Relaxed structures from a DFT study of Li on Zn's site at the coherent twin boundary on (111) in ZnTe (F-43m)

They can include metastable forms and reference structures, such as a clean host or a free molecule. Learned potentials proposed many of the starting structures, and made any amorphous part.

A guest at one site (LiTe120Zn119, charge -1), relaxed in r2SCAN:
240
Lattice="12.9704 -7.4884 0 0 14.9769 0 0 0 35.3345" pbc="T T T"
Zn 0.001 0.001 0.006
Zn 4.322 0.001 0.006
Zn 2.162 3.743 0.006
Te 6.478 -3.74 2.632
Te 10.796 -3.737 2.614
Te 0.009 0.006 2.637
Te 4.314 0.005 2.638
Te 8.639 0.004 2.632
Te 2.162 3.733 2.637
Te 10.816 3.749 2.632
Te 6.498 3.751 2.614
Te 0 7.48 2.632
Te 4.324 7.48 2.632
Te 8.655 7.493 2.632
Te 2.162 11.218 2.614
Zn 8.643 -4.984 3.516
Zn 12.947 -4.979 3.547
Zn 6.471 -1.24 3.528
Zn 10.8 -1.248 3.516
Zn 4.347 2.51 3.546
Zn 8.651 2.504 3.517
Zn 2.162 6.224 3.528
Zn 6.494 6.24 3.517
Zn 10.823 6.248 3.528
Zn 0.005 9.977 3.517
Zn 4.319 9.977 3.517
Zn 2.162 13.702 3.547
Te 12.951 -4.981 6.149
Te 4.343 2.507 6.148
Te 2.161 13.707 6.148
Te 6.471 -1.239 6.168
Te 10.793 -1.238 6.158
Te 8.664 2.504 6.158
Te 2.162 6.223 6.168
Te 10.824 6.249 6.168
Te 6.501 6.251 6.158
Te -0.001 9.966 6.158
Te 4.325 9.966 6.158
Te 8.63 9.993 6.158
Zn 10.821 -6.203 7.018
Zn 8.632 -2.487 7.034
Zn 12.944 -2.525 7.019
Zn 10.809 1.248 7.04
Zn 6.473 1.285 7.018
Zn 4.35 4.963 7.018
Zn 8.663 5.001 7.034
Zn 2.162 8.719 7.034
Zn 6.485 8.736 7.04
Zn 0.039 12.472 7.019
Zn 4.285 12.473 7.018
Li 2.162 1.248 7.062
Te 10.817 -6.232 9.696
Te 8.645 -2.495 9.7
Te 12.968 -2.507 9.696
Te 2.162 1.248 9.749
Te 10.809 1.248 9.704
Te 6.477 1.256 9.696
Te 4.326 4.981 9.696
Te 8.649 4.993 9.7
Te 2.162 8.734 9.7
Te 6.485 8.736 9.704
Te 0.011 12.484 9.696
Te 4.312 12.484 9.695
Zn 8.656 -4.996 10.575
Zn 10.816 -1.255 10.575
Zn 2.162 -1.215 10.602
Zn 6.475 -1.243 10.565
Zn 0.029 2.479 10.601
Zn 4.294 2.479 10.602
Zn 8.637 2.492 10.575
Zn 2.162 6.229 10.565
Zn 6.477 6.234 10.575
Zn 10.818 6.246 10.565
Zn 0.001 9.994 10.575
Zn 4.322 9.994 10.575
Te 8.646 -4.989 13.233
Te 6.481 -1.246 13.227
Te 10.806 -1.248 13.233
Te 8.648 2.499 13.233
Te 2.162 6.236 13.227
Te 6.489 6.24 13.233
Te 10.813 6.243 13.227
Te 0.002 9.982 13.233
Te 4.322 9.982 13.233
Te 12.96 -4.986 13.258
Te 4.334 2.502 13.258
Te 2.162 13.717 13.258
Zn 6.482 -3.741 14.104
Zn 10.803 -3.741 14.121
Zn 0.003 0.002 14.115
Zn 4.321 0.001 14.114
Zn 8.643 0.001 14.104
Zn 2.162 3.741 14.114
Zn 6.491 3.747 14.121
Zn 10.812 3.747 14.104
Zn 0.001 7.484 14.104
Zn 4.322 7.484 14.104
Zn 8.651 7.489 14.105
Zn 2.162 11.226 14.121
Te 6.484 -3.743 16.763
Te 10.803 -3.741 16.776
Te 4.325 -0.001 16.772
Te 8.646 0.001 16.763
Te 2.162 3.746 16.772
Te 6.491 3.747 16.776
Te 10.81 3.745 16.763
Te 0 7.487 16.763
Te 4.324 7.487 16.763
Te 8.649 7.489 16.763
Te 2.162 11.226 16.776
Te -0.001 14.976 16.772
Zn 10.808 -6.24 17.647
Zn 4.323 -2.497 17.647
Zn 8.642 -2.493 17.648
Zn 2.162 1.248 17.646
Zn 6.486 1.249 17.647
Zn 10.809 1.248 17.64
Zn -0.001 4.992 17.647
Zn 4.325 4.992 17.647
Zn 8.652 4.995 17.648
Zn 2.162 8.73 17.648
Zn 6.485 8.736 17.64
Zn 0 12.48 17.647
Te 10.808 -6.24 20.3
Te 4.324 -2.497 20.3
Te 8.645 -2.495 20.3
Te 2.162 1.248 20.3
Te 6.486 1.248 20.3
Te 10.809 1.248 20.295
Te 0 4.993 20.3
Te 4.324 4.993 20.3
Te 8.65 4.994 20.3
Te 2.162 8.734 20.3
Te 6.485 8.736 20.295
Te 0 12.48 20.3
Zn 8.646 -4.992 21.179
Zn 2.162 -1.249 21.18
Zn 6.484 -1.247 21.182
Zn 10.808 -1.247 21.179
Zn 0 2.496 21.18
Zn 4.324 2.496 21.18
Zn 8.648 2.497 21.179
Zn 2.162 6.239 21.182
Zn 6.486 6.241 21.179
Zn 10.81 6.241 21.182
Zn 0 9.983 21.179
Zn 4.324 9.983 21.179
Te 8.647 -4.992 23.828
Te 2.162 -1.249 23.829
Te 6.485 -1.248 23.83
Te 10.808 -1.248 23.828
Te 0 2.496 23.829
Te 4.324 2.496 23.829
Te 8.648 2.496 23.828
Te 2.162 6.24 23.83
Te 6.486 6.241 23.828
Te 10.809 6.241 23.831
Te 0 9.984 23.828
Te 4.324 9.984 23.828
Zn 6.485 -3.745 24.718
Zn 10.808 -3.744 24.718
Zn 0.001 0 24.718
Zn 4.323 0 24.718
Zn 8.647 0 24.718
Zn 2.162 3.743 24.718
Zn 6.486 3.744 24.718
Zn 10.809 3.744 24.719
Zn 0 7.488 24.718
Zn 4.324 7.488 24.718
Zn 8.647 7.489 24.719
Zn 2.162 11.232 24.718
Te 6.485 -3.744 27.374
Te 10.809 -3.744 27.374
Te 0.001 0 27.373
Te 4.323 0 27.373
Te 8.648 0 27.374
Te 2.162 3.743 27.373
Te 6.486 3.744 27.374
Te 10.809 3.744 27.374
Te 0 7.488 27.374
Te 4.324 7.488 27.374
Te 8.647 7.489 27.374
Te 2.162 11.232 27.374
Zn 8.647 -4.992 28.266
Zn 2.162 -1.248 28.266
Zn 6.485 -1.248 28.263
Zn 10.809 -1.248 28.266
Zn 0 2.496 28.266
Zn 4.324 2.496 28.266
Zn 8.648 2.496 28.266
Zn 2.162 6.239 28.263
Zn 6.486 6.241 28.266
Zn 10.81 6.241 28.263
Zn 0 9.984 28.266
Zn 4.324 9.984 28.266
Te 8.647 -4.992 30.907
Te 2.162 -1.248 30.906
Te 6.483 -1.247 30.902
Te 10.809 -1.248 30.907
Te 0.001 2.496 30.906
Te 4.323 2.496 30.906
Te 8.648 2.496 30.907
Te 2.162 6.238 30.903
Te 6.486 6.241 30.907
Te 10.811 6.242 30.903
Te 0 9.984 30.907
Te 4.324 9.984 30.907
Zn 10.81 -6.24 31.797
Zn 4.324 -2.496 31.796
Zn 8.644 -2.494 31.793
Zn 2.162 1.248 31.801
Zn 6.485 1.248 31.797
Zn 10.809 1.248 31.799
Zn 0.001 4.992 31.797
Zn 4.324 4.992 31.797
Zn 8.651 4.994 31.793
Zn 2.162 8.733 31.793
Zn 6.486 8.737 31.799
Zn 0.001 12.481 31.797
Te 10.811 -6.239 34.434
Te 4.321 -2.494 34.434
Te 8.64 -2.492 34.43
Te 2.162 1.248 34.438
Te 6.483 1.249 34.434
Te 10.809 1.248 34.439
Te 0.001 4.99 34.434
Te 4.323 4.989 34.434
Te 8.655 4.997 34.43
Te 2.162 8.728 34.43
Te 6.485 8.736 34.439
Te 0.002 12.482 34.435
Zn 6.481 -3.742 35.329
Zn 10.801 -3.74 35.318
Zn 8.643 0.003 35.329
Zn 6.494 3.749 35.318
Zn 10.813 3.746 35.329
Zn 0 7.484 35.329
Zn 4.324 7.484 35.329
Zn 8.651 7.491 35.329
Zn 2.162 11.224 35.318

A guest at one site (LiTe120Zn119, charge -1), relaxed in r2SCAN:
240
Lattice="12.9704 -7.4884 0 0 14.9769 0 0 0 35.3345" pbc="T T T"
Zn 4.323 0.001 -0.003
Zn 2.163 3.744 -0.003
Zn 6.484 3.744 -0.003
Te 10.807 -3.742 2.628
Te 0.002 0.001 2.632
Te 4.323 0.004 2.635
Te 8.645 0.001 2.632
Te 12.967 0 2.628
Te 2.165 3.742 2.635
Te 6.482 3.742 2.635
Te 10.81 3.746 2.628
Te 4.323 7.486 2.632
Te 8.65 7.489 2.628
Te 2.163 11.23 2.628
Te 6.484 11.23 2.628
Zn 8.647 -4.992 3.52
Zn 12.969 -4.988 3.522
Zn 6.483 -1.252 3.522
Zn 10.806 -1.247 3.524
Zn 8.648 2.5 3.522
Zn 2.157 6.24 3.522
Zn 6.489 6.24 3.522
Zn 10.811 6.242 3.524
Zn 0 9.985 3.52
Zn 4.323 9.982 3.524
Zn 2.164 13.725 3.522
Zn 4.323 2.496 3.557
Te 8.647 -4.992 6.157
Te 12.967 -4.99 6.154
Te 6.485 -1.252 6.154
Te 10.808 -1.248 6.162
Te 4.323 2.496 6.184
Te 8.65 2.499 6.154
Te 2.158 6.242 6.154
Te 6.489 6.242 6.154
Te 10.809 6.241 6.162
Te 0 9.985 6.157
Te 4.323 9.984 6.162
Te 2.162 13.724 6.154
Zn 10.81 -6.237 7.054
Zn 4.324 -2.495 7.061
Zn 8.644 -2.496 7.054
Zn 2.145 1.238 7.083
Zn 6.502 1.238 7.082
Zn 10.807 1.251 7.054
Zn 0.001 4.991 7.061
Zn 4.323 5.013 7.082
Zn 8.646 4.991 7.061
Zn 2.16 8.734 7.054
Zn 6.487 8.734 7.054
Zn 0.003 12.481 7.054
Te 4.323 -2.48 9.71
Te 8.661 -2.508 9.704
Te 2.135 1.232 9.693
Te 6.512 1.232 9.692
Te 10.826 1.241 9.704
Te 0.014 4.984 9.71
Te 4.324 5.023 9.692
Te 8.633 4.984 9.71
Te 12.956 4.98 9.704
Te 10.791 8.73 9.704
Te 2.159 8.755 9.704
Te 6.488 8.755 9.704
Zn 8.647 -4.993 10.588
Zn 10.824 -1.257 10.578
Zn 2.136 -1.222 10.564
Zn 6.51 -1.222 10.564
Zn 0.01 2.461 10.564
Li 4.323 2.496 10.583
Zn 8.636 2.462 10.564
Zn 2.197 6.248 10.565
Zn 6.45 6.249 10.564
Zn 10.794 6.232 10.578
Zn 0 9.984 10.587
Zn 4.323 10.002 10.578
Te 8.647 -4.992 13.238
Te 2.17 -1.243 13.229
Te 6.477 -1.243 13.228
Te 10.808 -1.248 13.232
Te 0.008 2.501 13.228
Te 8.639 2.5 13.228
Te 2.162 6.231 13.229
Te 6.485 6.231 13.228
Te 10.809 6.241 13.232
Te 0 9.985 13.238
Te 4.324 9.984 13.232
Te 4.324 2.496 13.264
Zn 6.484 -3.733 14.102
Zn 10.819 -3.749 14.102
Zn 0.008 0.004 14.097
Zn 4.324 0.038 14.124
Zn 8.639 0.004 14.097
Zn 2.195 3.724 14.124
Zn 6.452 3.725 14.125
Zn 10.798 3.74 14.102
Zn 0.009 7.481 14.102
Zn 4.324 7.479 14.097
Zn 8.638 7.482 14.102
Zn 2.163 11.244 14.102
Te 10.808 -3.742 16.763
Te 0.003 0.001 16.76
Te 4.323 -0.011 16.783
Te 8.645 0.001 16.76
Te 12.968 -0.001 16.763
Te 2.152 3.75 16.783
Te 6.495 3.75 16.784
Te 10.81 3.746 16.763
Te 4.324 7.485 16.76
Te 8.649 7.488 16.763
Te 2.163 11.231 16.763
Te 6.484 11.231 16.763
Zn 10.811 -6.24 17.636
Zn 8.645 -2.494 17.636
Zn 2.165 1.25 17.643
Zn 6.482 1.25 17.642
Zn 10.806 1.249 17.636
Zn 4.323 4.989 17.642
Zn 2.162 8.734 17.636
Zn 6.485 8.734 17.636
Zn 0.002 12.483 17.636
Zn 12.966 -2.494 17.65
Zn 8.651 4.995 17.65
Zn 4.323 12.476 17.65
Te 10.81 -6.24 20.294
Te 8.646 -2.496 20.294
Te 12.966 -2.494 20.305
Te 2.161 1.247 20.301
Te 6.486 1.247 20.301
Te 10.808 1.249 20.294
Te 4.324 4.993 20.301
Te 8.652 4.995 20.305
Te 2.162 8.735 20.294
Te 6.486 8.735 20.294
Te 0.001 12.481 20.294
Te 4.324 12.475 20.305
Zn 8.647 -4.992 21.172
Zn 2.162 -1.249 21.176
Zn 6.485 -1.249 21.176
Zn 10.804 -1.246 21.177
Zn 0 2.496 21.176
Zn 4.324 2.496 21.175
Zn 8.647 2.496 21.176
Zn 2.161 6.24 21.176
Zn 6.486 6.24 21.176
Zn 10.813 6.243 21.177
Zn 0 9.984 21.172
Zn 4.323 9.979 21.177
Te 8.647 -4.992 23.826
Te 2.162 -1.249 23.829
Te 6.485 -1.249 23.829
Te 10.807 -1.247 23.83
Te -0.001 2.496 23.829
Te 4.324 2.496 23.829
Te 8.648 2.496 23.829
Te 2.161 6.241 23.829
Te 6.486 6.241 23.829
Te 10.811 6.241 23.83
Te 0 9.984 23.826
Te 4.324 9.982 23.83
Zn 6.485 -3.745 24.714
Zn 10.808 -3.744 24.714
Zn 0.001 0.001 24.717
Zn 4.323 0 24.714
Zn 8.646 0.001 24.717
Zn 2.162 3.744 24.714
Zn 6.485 3.744 24.714
Zn 10.809 3.744 24.714
Zn -0.001 7.489 24.714
Zn 4.323 7.487 24.717
Zn 8.648 7.489 24.714
Zn 2.162 11.232 24.714
Te 6.485 -3.745 27.374
Te 10.808 -3.744 27.374
Te 0 0 27.375
Te 4.324 0 27.374
Te 8.647 0 27.375
Te 2.162 3.744 27.374
Te 6.485 3.744 27.374
Te 10.809 3.744 27.374
Te 0 7.489 27.374
Te 4.324 7.488 27.375
Te 8.647 7.489 27.374
Te 2.162 11.232 27.374
Zn 8.647 -4.992 28.263
Zn 2.162 -1.248 28.263
Zn 6.485 -1.248 28.263
Zn 10.809 -1.248 28.263
Zn 0 2.497 28.263
Zn 4.324 2.496 28.263
Zn 8.647 2.497 28.263
Zn 2.161 6.24 28.263
Zn 6.486 6.24 28.263
Zn 10.809 6.24 28.263
Zn 0 9.985 28.263
Zn 4.324 9.985 28.263
Te 8.647 -4.992 30.906
Te 2.162 -1.248 30.906
Te 6.485 -1.248 30.906
Te 10.809 -1.248 30.906
Te 0 2.496 30.906
Te 4.323 2.496 30.907
Te 8.646 2.496 30.906
Te 2.162 6.24 30.906
Te 6.485 6.24 30.906
Te 10.808 6.24 30.906
Te 0 9.985 30.906
Te 4.323 9.985 30.906
Zn 10.809 -6.24 31.793
Zn 4.323 -2.496 31.795
Zn 8.647 -2.496 31.793
Zn 2.162 1.248 31.795
Zn 6.485 1.248 31.795
Zn 10.808 1.248 31.793
Zn 0 4.992 31.795
Zn 4.323 4.992 31.795
Zn 8.647 4.992 31.795
Zn 2.162 8.736 31.793
Zn 6.485 8.736 31.793
Zn 0 12.481 31.793
Te 10.81 -6.24 34.435
Te 4.323 -2.495 34.437
Te 8.646 -2.496 34.435
Te 2.162 1.248 34.437
Te 6.485 1.248 34.437
Te 10.807 1.249 34.435
Te 0.001 4.992 34.437
Te 4.323 4.992 34.437
Te 8.646 4.992 34.437
Te 2.162 8.735 34.435
Te 6.485 8.735 34.435
Te 0.001 12.481 34.435
Zn 10.808 -3.743 35.324
Zn 0 0 35.328
Zn 8.646 0 35.328
Zn 12.969 0 35.324
Zn 10.81 3.746 35.324
Zn 4.323 7.488 35.328
Zn 8.649 7.489 35.324
Zn 2.162 11.231 35.324
Zn 6.484 11.231 35.324

A guest at one site (LiTe120Zn119, charge -1), relaxed in r2SCAN:
240
Lattice="12.9704 -7.4884 0 0 14.9769 0 0 0 35.3345" pbc="T T T"
Zn 0.014 0.008 -0.003
Zn 4.324 -0.027 0.017
Zn 8.633 0.008 -0.003
Zn 2.138 3.758 0.017
Zn 6.509 3.758 0.017
Zn 4.324 7.472 -0.003
Te 10.793 -3.736 2.629
Te 0.014 0.008 2.637
Te 4.323 -0.023 2.619
Te 8.633 0.008 2.637
Te 12.955 0.01 2.629
Te 2.142 3.756 2.619
Te 6.506 3.756 2.619
Te 10.825 3.752 2.629
Te 4.323 7.472 2.637
Te 8.662 7.498 2.629
Te 2.161 11.215 2.629
Te 6.486 11.215 2.629
Zn 8.647 -4.992 3.504
Zn 2.198 -1.255 3.484
Zn 6.448 -1.255 3.484
Zn 10.793 -1.239 3.501
Zn 0.012 2.532 3.484
Li 4.324 2.496 3.512
Zn 8.635 2.532 3.484
Zn 2.137 6.212 3.484
Zn 6.509 6.212 3.484
Zn 10.824 6.25 3.501
Zn 0 9.985 3.504
Zn 4.324 9.967 3.501
Te 8.647 -4.992 6.157
Te 2.163 -1.238 6.151
Te 6.484 -1.238 6.151
Te 10.809 -1.248 6.156
Te 0.009 2.492 6.151
Te 4.323 2.496 6.188
Te 8.638 2.492 6.151
Te 2.169 6.235 6.151
Te 6.478 6.235 6.151
Te 10.808 6.24 6.156
Te 0 9.985 6.158
Te 4.323 9.985 6.156
Zn 10.819 -6.234 7.029
Zn 4.323 -2.486 7.026
Zn 8.637 -2.49 7.029
Zn 10.798 1.254 7.029
Zn 0.008 4.988 7.026
Zn 8.639 4.988 7.027
Zn 2.162 8.725 7.029
Zn 6.485 8.725 7.029
Zn 0.01 12.487 7.029
Zn 2.195 1.267 7.053
Zn 6.452 1.267 7.053
Zn 4.324 4.955 7.053
Te 10.808 -6.24 9.7
Te 4.323 -2.495 9.7
Te 8.646 -2.496 9.7
Te 2.155 1.244 9.722
Te 6.492 1.244 9.722
Te 10.808 1.249 9.7
Te 0.001 4.992 9.7
Te 4.323 5 9.722
Te 8.646 4.992 9.7
Te 2.161 8.736 9.7
Te 6.485 8.736 9.7
Te 0 12.481 9.7
Zn 8.647 -4.992 10.578
Zn 12.968 -4.992 10.588
Zn 6.486 -1.25 10.588
Zn 10.81 -1.249 10.578
Zn 4.323 2.496 10.58
Zn 8.649 2.497 10.588
Zn 2.16 6.242 10.588
Zn 6.487 6.242 10.588
Zn 10.807 6.24 10.578
Zn 0 9.985 10.578
Zn 4.323 9.986 10.578
Zn 2.161 13.727 10.588
Te 8.647 -4.992 13.234
Te 12.968 -4.99 13.242
Te 6.485 -1.251 13.242
Te 10.807 -1.247 13.234
Te 4.324 2.496 13.24
Te 8.649 2.498 13.242
Te 2.159 6.242 13.242
Te 6.488 6.242 13.242
Te 10.81 6.241 13.234
Te 0 9.985 13.234
Te 4.323 9.983 13.234
Te 2.162 13.726 13.242
Zn 10.806 -3.742 14.116
Zn 0.001 0 14.114
Zn 4.323 0.001 14.116
Zn 8.646 0 14.114
Zn 12.968 0.001 14.116
Zn 2.163 3.744 14.116
Zn 6.484 3.744 14.116
Zn 10.811 3.746 14.116
Zn 4.323 7.488 14.114
Zn 8.65 7.49 14.116
Zn 2.162 11.23 14.116
Zn 6.485 11.23 14.116
Te 6.485 -3.746 16.769
Te 10.808 -3.743 16.769
Te 0 0 16.768
Te 4.324 0 16.77
Te 8.647 0 16.768
Te 2.161 3.745 16.77
Te 6.486 3.745 16.77
Te 10.81 3.745 16.769
Te -0.001 7.489 16.769
Te 4.324 7.488 16.768
Te 8.648 7.489 16.769
Te 2.162 11.231 16.769
Zn 10.81 -6.24 17.65
Zn 4.324 -2.497 17.649
Zn 8.646 -2.496 17.65
Zn 2.162 1.248 17.65
Zn 6.485 1.248 17.65
Zn 10.808 1.249 17.65
Zn -0.001 4.993 17.649
Zn 4.324 4.992 17.65
Zn 8.648 4.993 17.649
Zn 2.162 8.735 17.65
Zn 6.485 8.735 17.65
Zn 0.001 12.481 17.65
Te 10.809 -6.24 20.299
Te 4.324 -2.497 20.298
Te 8.647 -2.496 20.299
Te 2.162 1.248 20.299
Te 6.486 1.248 20.299
Te 10.809 1.248 20.299
Te 0 4.993 20.298
Te 4.324 4.992 20.299
Te 8.648 4.993 20.298
Te 2.162 8.736 20.299
Te 6.486 8.736 20.299
Te 0.001 12.481 20.299
Zn 8.647 -4.992 21.183
Zn 2.163 -1.248 21.183
Zn 6.485 -1.248 21.183
Zn 10.809 -1.248 21.183
Zn 0 2.497 21.183
Zn 4.324 2.496 21.183
Zn 8.647 2.497 21.183
Zn 2.162 6.24 21.183
Zn 6.486 6.24 21.183
Zn 10.809 6.24 21.183
Zn 0 9.985 21.183
Zn 4.324 9.984 21.183
Te 8.647 -4.992 23.828
Te 2.163 -1.249 23.828
Te 6.485 -1.249 23.828
Te 10.809 -1.248 23.829
Te 0 2.497 23.828
Te 4.324 2.496 23.828
Te 8.647 2.497 23.828
Te 2.161 6.24 23.828
Te 6.486 6.24 23.828
Te 10.809 6.24 23.829
Te 0 9.984 23.828
Te 4.324 9.984 23.829
Zn 6.486 -3.745 24.722
Zn 10.809 -3.744 24.722
Zn 0.001 0 24.719
Zn 4.324 0 24.722
Zn 8.646 0 24.719
Zn 2.162 3.744 24.722
Zn 6.485 3.744 24.722
Zn 10.809 3.744 24.722
Zn 0 7.489 24.722
Zn 4.324 7.487 24.719
Zn 8.647 7.489 24.722
Zn 2.162 11.232 24.722
Te 6.486 -3.745 27.374
Te 10.809 -3.744 27.374
Te 0.003 0.001 27.37
Te 4.324 0 27.373
Te 8.645 0.001 27.37
Te 2.163 3.744 27.373
Te 6.485 3.744 27.373
Te 10.81 3.744 27.374
Te 0 7.488 27.374
Te 4.324 7.486 27.37
Te 8.648 7.488 27.374
Te 2.162 11.232 27.374
Zn 8.648 -4.992 28.27
Zn 2.163 -1.248 28.268
Zn 6.486 -1.248 28.268
Zn 10.806 -1.246 28.264
Zn 0.001 2.496 28.268
Zn 4.324 2.496 28.272
Zn 8.647 2.496 28.268
Zn 2.163 6.24 28.268
Zn 6.486 6.24 28.268
Zn 10.813 6.242 28.264
Zn 0.001 9.984 28.27
Zn 4.324 9.981 28.264
Te 8.647 -4.992 30.908
Te 2.164 -1.247 30.904
Te 6.483 -1.247 30.904
Te 10.802 -1.244 30.9
Te 0.003 2.497 30.904
Te 4.324 2.496 30.908
Te 8.645 2.497 30.904
Te 2.163 6.237 30.904
Te 6.485 6.237 30.904
Te 10.817 6.245 30.9
Te 0 9.984 30.908
Te 4.324 9.976 30.9
Zn 10.813 -6.237 31.799
Zn 8.643 -2.495 31.798
Zn 12.963 -2.492 31.787
Zn 2.163 1.249 31.81
Zn 6.484 1.249 31.81
Zn 10.805 1.251 31.799
Zn 4.324 4.991 31.81
Zn 8.655 4.997 31.787
Zn 2.161 8.732 31.798
Zn 6.486 8.732 31.798
Zn 0.005 12.482 31.799
Zn 4.324 12.471 31.787
Te 10.816 -6.236 34.436
Te 8.639 -2.492 34.437
Te 12.958 -2.489 34.418
Te 2.171 1.253 34.442
Te 6.476 1.254 34.442
Te 10.802 1.252 34.437
Te 4.323 4.981 34.442
Te 8.66 5 34.418
Te 2.162 8.728 34.436
Te 6.486 8.728 34.437
Te 0.008 12.485 34.437
Te 4.324 12.466 34.418
Zn 10.805 -3.736 35.322
Zn 12.962 0 35.322
Zn 10.813 3.752 35.322
Zn 8.656 7.488 35.322
Zn 2.167 11.225 35.322
Zn 6.48 11.225 35.322
